Relaxed surfaces of V11Se16 (P-1)

Miller indices refer to the conventional cell with roughly a = 6.1 Å, b = 13.5 Å, c = 8.3 Å, alpha = 52.6°, beta = 111.9°, gamma = 89.9°. A slab's termination, or an adsorbate's site, needn't be the most stable one. Unless it was free, the lattice is the bulk crystal's, which may come from another functional.

A (110) slab (32 Se and 22 V atoms, net moment 2 μB), relaxed in PBEsol:
54
Lattice="8.344 0 0 1.859 10.3463 0 0 0 26.3072" pbc="T T F"
Se 1.738 7.56 7.307
Se 6.346 8.202 7.283
V 4.044 7.909 7.967
Se 6.487 0.253 8.641
Se 3.549 10.077 8.694
V 8.271 8.09 9.01
V 5.922 9.859 9.03
Se 8.031 5.611 9.353
Se 4.431 6.117 9.39
V 2.009 6.325 9.375
Se 3.761 1.819 9.95
Se 8.486 2.514 9.929
V 8.324 0.076 10.447
V 4.112 8.357 10.4
V 6.132 1.999 10.539
Se 6.526 8.467 10.828
Se 1.591 8.013 10.943
Se 2.135 4.736 11.384
Se 5.595 4.138 11.452
V 1.931 2.248 11.691
V 8.005 4.271 11.711
V 4.28 0.368 11.871
Se 6.66 0.422 12.207
Se 3.651 10.161 12.19
Se 4.128 7.009 12.748
Se 7.599 6.379 12.821
V 1.679 6.542 13.129
V 6.177 2.576 13.178
Se 8.601 2.738 13.486
Se 3.729 2.108 13.559
Se 9.54 8.696 14.1
Se 6.065 9.303 14.117
V 3.576 8.75 14.436
V 8.196 4.846 14.596
V 5.926 6.869 14.616
Se 5.721 4.382 14.923
Se 2.261 4.98 14.855
Se 6.265 1.105 15.365
Se 1.331 0.651 15.479
V 1.724 7.119 15.768
V 3.745 0.761 15.907
V 7.876 9.042 15.86
Se 7.714 6.604 16.378
Se 4.095 7.298 16.358
V 5.847 2.793 16.932
Se 3.425 3.001 16.918
Se 8.17 3.506 16.954
V 7.929 1.028 17.298
V 3.793 9.605 17.277
Se 6.167 9.387 17.613
Se 9.713 8.865 17.666
V 3.812 1.209 18.34
Se 1.511 0.916 19.025
Se 6.118 1.558 19.001
